Relaxed structures from a DFT study of one Cl2 molecule in amorphous sp²-bonded BN

They can include metastable forms, forms that only their symmetry keeps from distorting, and reference structures, such as a clean host or a free molecule. Many lattices were held, and may come from another functional. Learned potentials proposed many of the starting structures, and made any amorphous part.

A cell of the film with one added Cl2 (66 B, 2 Cl and 66 N atoms), relaxed in r2SCAN+rVV10:
134
Lattice="11.0227 0.1181 -0.1076 0.1156 10.664 0.1568 -0.1071 0.159 11.0106" pbc="T T T"
N 5.829 4.485 0.105
B 5.729 10.062 0.138
N 8.451 4.014 0.325
B 9.537 4.988 0.314
B 2.391 1.005 0.413
N 10.784 2.922 0.369
B 9.237 2.792 0.473
N 8.632 1.467 0.632
N 3.329 4.401 0.551
N 8.176 7.737 0.557
B 7.105 4.55 0.815
B 4.638 5 0.816
N 2.14 2.313 0.962
B 7.764 9.039 1.098
B 10.241 9.42 1.062
B 3.532 9.588 1.196
N 6.358 9.431 1.273
B 0.729 2.176 1.351
N 8.874 9.811 1.414
B 2.754 3.509 1.526
N 9.681 5.842 1.504
N 2.5 10.545 1.533
B 8.793 7.054 1.634
B 8.854 0.499 1.728
N 4.798 6.099 1.685
N 7.146 5.334 2.014
N 4.096 8.466 1.952
B 5.552 8.551 2.091
N 0.344 9.468 2.064
B 6.104 6.314 2.23
B 3.805 7.039 2.237
B 1.18 10.627 2.193
N 0.468 1.27 2.425
B 10.95 5.89 2.357
B 8.467 5.593 2.725
N 0.514 7.029 2.777
B 11.071 8.544 2.899
N 2.698 3.706 3.006
N 0.243 4.441 3.033
N 8.605 7.097 3.038
N 6.235 7.587 2.971
N 9.321 0.543 3.112
B 10.38 1.529 3.262
N 2.941 6.561 3.271
B 10.073 3.918 3.513
B 1.458 3.873 3.702
N 8.837 4.592 3.712
B 1.679 7.074 3.665
B 7.495 7.662 3.719
B 3.675 3.747 4.09
N 10.257 2.625 4.197
N 10.47 8.937 4.17
B 9.574 10.081 4.278
N 4.5 4.899 4.442
B 3.766 6.138 4.409
Cl 2.672 10.477 4.608
N 1.469 7.626 4.953
B 8.703 4.874 5.139
N 3.569 2.755 5.176
N 1.331 3.568 5.17
N 7.566 7.995 5.151
B 0.142 8.089 5.325
B 0.039 3.014 5.421
N 8.795 10.202 5.514
B 5.357 4.648 5.596
N 3.726 6.961 5.589
B 4.797 2.307 5.748
N 5.861 3.269 5.705
N 9.234 6.148 5.673
Cl 1.118 0.248 5.783
B 7.671 9.329 5.759
B 2.534 7.676 5.912
B 7.193 2.859 5.97
B 2.468 3.091 6.028
N 8.181 3.905 6.05
B 8.081 7.004 6.061
N 7.421 1.45 6.224
B 8.668 0.705 6.25
N 4.922 0.983 6.344
B 6.288 0.521 6.353
N 10.49 3.193 6.636
N 5.585 5.687 6.572
B 4.774 6.9 6.559
N 10.893 7.862 6.595
B 10.218 6.544 6.688
N 6.664 9.775 6.687
B 9.206 3.665 7.04
N 2.347 8.318 7.225
N 9.768 0.859 7.253
B 10.651 1.998 7.437
N 7.527 6.791 7.448
N 2.636 3.065 7.499
N 4.85 8.084 7.458
B 6.625 5.651 7.623
B 4.337 0.718 7.671
B 0.98 8.052 7.673
B 6.124 8.806 7.666
B 3.649 8.854 7.735
N 10.478 5.903 7.949
B 3.895 3.077 8.345
N 3.834 10.218 8.398
N 0.63 1.927 8.523
B 1.569 3.051 8.53
N 8.984 3.866 8.46
N 4.694 1.876 8.595
B 7.909 7.617 8.605
N 6.577 4.678 8.744
B 9.864 10.853 8.725
B 9.883 4.931 8.815
B 10.467 7.023 8.893
N 7.028 8.749 8.856
B 7.607 3.68 8.986
N 0.533 7.895 9.065
B 0.992 0.768 9.256
B 5.947 1.651 9.318
N 4.075 4.204 9.255
N 9.111 7.409 9.348
B 7.421 10.057 9.395
N 0.146 10.379 9.43
N 7.16 2.379 9.496
N 8.625 10.762 9.467
N 1.571 3.873 9.724
B 5.444 4.48 9.694
B 3.462 10.568 9.829
B 0.143 8.987 9.9
N 6.344 0.315 10.019
N 2.244 0.732 10.01
B 2.92 4.255 10.167
N 10.386 5.168 10.223
B 7.851 1.228 10.265
B 0.285 3.931 10.537
B 9.151 8.054 10.597
N 10.322 8.783 10.92
N 4.216 10.119 10.99

A cell of the film with one added Cl2 (66 B, 2 Cl and 66 N atoms), relaxed in r2SCAN+rVV10:
134
Lattice="10.7095 0.0371 0.2202 0.0365 11.1966 -0.1122 0.2202 -0.1127 10.8775" pbc="T T T"
N 2.158 4.221 0.065
N 4.477 5.218 0.132
N 5.906 3.192 0.192
N 3.945 1.624 0.284
N 2.671 7.001 0.33
N 6.744 0.822 0.378
B 9.327 7.519 0.442
B 7.003 2.27 0.485
B 9.744 3.047 0.565
B 3.399 8.212 0.579
B 5.729 4.553 0.662
N 10.308 1.624 0.829
N 8.215 2.927 0.839
N 5.798 9.764 0.87
B 9.831 9.848 0.863
B 3.499 5.969 0.959
N 8.527 6.485 1.186
N 10.125 8.45 1.229
B 2.251 3.528 1.316
B 6.565 10.993 1.257
B 0.697 1.553 1.476
B 3.807 1.941 1.689
B 5.548 8.582 1.73
N 9.75 4.218 1.822
N 6.524 5.071 1.766
B 7.157 6.419 1.761
N 4.156 8.181 1.83
N 3.577 3.385 1.946
B 9.582 5.726 1.868
N 1.143 2.885 2.013
N 1.233 0.364 2.148
B 8.38 3.565 2.053
N 9.668 10.651 2.07
N 3.592 5.791 2.4
N 6.497 7.591 2.424
B 0.105 3.741 2.492
B 10.682 7.948 2.532
N 7.214 11.151 2.576
B 4.084 4.44 2.737
N 10.527 6.487 2.697
N 3.658 1.026 2.779
B 3.678 7.164 2.826
B 8.449 10.435 2.801
B 10.756 11.051 2.855
B 2.442 0.282 2.982
B 6.464 4.199 3.008
N 7.664 3.462 3.325
N 0.889 8.528 3.321
N 5.211 4.083 3.644
B 0.29 5.78 3.687
B 5.982 7.708 3.82
B 6.772 0.553 3.931
B 1.115 9.893 3.883
N 10.756 4.39 3.988
N 8.555 9.628 3.991
N 2.401 10.604 4.017
B 4.368 1.278 4.058
B 1.683 7.566 4.118
N 3.113 7.606 4.111
N 6.142 9.077 4.298
N 10.704 10.837 4.336
N 5.405 0.314 4.429
B 8.102 2.679 4.517
N 5.281 6.809 4.734
B 7.515 9.017 4.742
B 5.222 10.099 4.72
N 7.771 1.32 4.82
N 1.044 6.43 4.754
B 9.464 10.325 4.839
B 4.689 3.618 4.934
N 3.979 2.367 4.982
B 3.983 7.343 5.173
B 10.293 4.047 5.278
B 3.059 10.803 5.302
B 5.753 5.707 5.501
N 8.897 3.459 5.561
N 4.111 9.859 5.574
N 7.207 5.737 5.761
B 1.403 5.549 5.902
N 4.765 4.617 6.002
N 7.918 8.356 6.005
N 0.447 4.496 6.072
B 8.229 0.768 6.199
B 3.255 1.999 6.19
B 7.907 4.559 6.241
N 8.886 10.64 6.16
N 2.859 0.613 6.453
B 7.757 6.992 6.484
N 3.668 7.69 6.564
B 3.745 9.106 6.735
B 3.51 4.466 6.782
N 2.494 5.578 6.934
B 8.55 9.383 6.866
B 8.913 2.929 7.184
N 3.145 3.048 7.193
N 8.205 1.625 7.344
B 2.897 6.921 7.462
N 8.103 4.204 7.576
B 10.726 4.269 7.625
B 3.139 0.072 7.804
N 10.285 2.949 7.833
N 8.344 6.735 7.771
N 3.263 9.807 7.918
B 8.771 5.39 8.032
N 8.984 9.086 8.236
N 10.164 5.349 8.403
B 3.446 2.484 8.487
Cl 6.048 8.324 8.497
B 8.481 1 8.607
B 8.963 7.717 8.643
N 3.37 1.057 8.831
N 2.625 7.525 8.791
N 7.745 11.006 8.897
B 3.228 8.875 9.072
B 10.235 2.652 9.214
B 8.876 10.102 9.268
N 4.218 3.315 9.398
B 10.542 6.202 9.432
N 9.485 1.437 9.533
Cl 5.6 6.606 9.596
N 5.299 10.894 9.663
N 1.072 5.802 9.873
B 2.188 6.741 9.949
N 9.648 7.278 9.864
B 6.652 0.105 9.952
B 4.171 0.647 9.976
N 10.71 3.5 10.279
B 3.721 4.277 10.305
B 1.096 4.423 10.255
N 3.783 9.119 10.442
B 4.884 2.615 10.512
N 9.689 10.391 10.491
B 5.038 9.858 10.629
B 9.875 0.67 10.704

A cell of the film with one added Cl2 (66 B, 2 Cl and 66 N atoms), relaxed in r2SCAN+rVV10:
134
Lattice="10.7095 0.0371 0.2202 0.0365 11.1966 -0.1122 0.2202 -0.1127 10.8775" pbc="T T T"
N 2.151 4.285 0.003
N 4.481 5.313 0.044
N 5.9 3.237 0.128
N 3.982 1.616 0.191
N 2.625 7.026 0.317
N 6.735 0.866 0.431
B 6.979 2.328 0.498
B 9.293 7.513 0.487
B 9.712 3.11 0.632
B 5.693 4.616 0.585
B 3.454 8.167 0.557
N 10.232 1.665 0.903
N 8.178 2.99 0.89
B 3.491 5.979 0.897
N 5.871 9.749 0.918
B 9.763 9.853 0.898
B 2.25 3.546 1.229
N 8.546 6.439 1.211
N 10.095 8.451 1.252
B 6.596 11.009 1.296
B 0.658 1.577 1.498
B 3.814 1.917 1.598
N 6.476 5.072 1.74
B 5.603 8.555 1.741
N 3.579 3.359 1.836
B 7.169 6.374 1.751
N 4.21 8.125 1.81
N 9.745 4.201 1.897
B 9.595 5.706 1.907
N 1.163 2.912 1.973
B 8.373 3.56 2.123
N 9.657 10.622 2.136
N 1.191 0.389 2.176
N 3.555 5.757 2.345
N 6.568 7.572 2.392
B 0.139 3.738 2.52
B 10.694 7.94 2.538
N 7.239 11.16 2.617
N 3.657 1.002 2.697
B 4.055 4.409 2.65
N 10.547 6.477 2.714
B 3.693 7.112 2.799
B 8.445 10.427 2.874
B 10.744 11.044 2.901
B 2.431 0.291 2.954
B 6.425 4.189 2.966
N 0.907 8.522 3.32
N 7.626 3.471 3.369
N 5.168 4.048 3.567
B 0.315 5.777 3.707
N 0.104 4.341 3.805
B 6.018 7.67 3.755
B 1.134 9.88 3.89
B 6.764 0.558 3.954
B 4.353 1.259 3.982
N 2.407 10.612 3.991
B 1.702 7.553 4.113
N 3.128 7.554 4.091
N 8.529 9.641 4.097
N 6.142 9.05 4.218
N 5.386 0.3 4.386
N 10.711 10.802 4.393
B 8.078 2.691 4.558
N 5.312 6.754 4.622
B 5.214 10.066 4.624
N 1.044 6.447 4.776
B 7.462 8.995 4.781
N 7.758 1.314 4.866
N 3.956 2.348 4.899
B 4.653 3.599 4.851
B 9.491 10.276 4.916
B 4.036 7.292 5.119
B 10.288 4.078 5.306
B 3.105 10.76 5.26
B 5.746 5.664 5.426
N 4.124 9.767 5.466
N 8.892 3.479 5.583
N 7.178 5.725 5.772
N 4.752 4.597 5.92
B 1.392 5.572 5.928
B 3.302 1.969 6.135
N 0.395 4.561 6.122
N 7.747 8.346 6.092
B 8.223 0.778 6.227
B 7.874 4.552 6.257
N 8.912 10.582 6.264
N 3.012 0.56 6.412
N 3.845 7.61 6.539
B 7.575 6.971 6.581
B 3.509 4.449 6.716
B 3.93 9.034 6.681
N 2.52 5.575 6.91
B 8.356 9.338 6.978
N 3.175 3.031 7.119
B 8.91 2.96 7.204
N 8.273 1.629 7.343
B 3.001 6.893 7.427
N 8.028 4.18 7.592
Cl 10.726 10.868 7.593
B 3.448 0.035 7.729
B 10.641 4.35 7.667
N 10.252 3.019 7.903
N 8.029 6.707 7.933
N 3.601 9.747 7.877
B 8.609 5.39 8.104
B 3.605 2.503 8.389
N 10.019 5.427 8.413
N 8.643 9.04 8.374
N 3.806 1.08 8.652
B 8.488 1.072 8.653
N 2.737 7.51 8.744
B 8.689 7.685 8.777
N 7.727 11.115 8.899
B 3.424 8.824 9.027
Cl 1.272 -0.045 9.149
B 10.175 2.738 9.292
B 8.757 10.134 9.335
N 4.22 3.372 9.355
B 10.46 6.274 9.431
N 9.385 1.556 9.638
N 5.401 10.801 9.707
N 1.034 5.878 9.808
B 4.354 0.638 9.9
B 2.192 6.781 9.903
N 9.543 7.307 9.909
B 6.686 0.142 10.002
B 3.737 4.371 10.233
B 1.073 4.503 10.241
N 10.673 3.578 10.343
N 3.948 9.014 10.402
B 4.882 2.656 10.451
N 9.528 10.426 10.571
B 5.142 9.8 10.665
B 9.771 0.73 10.778
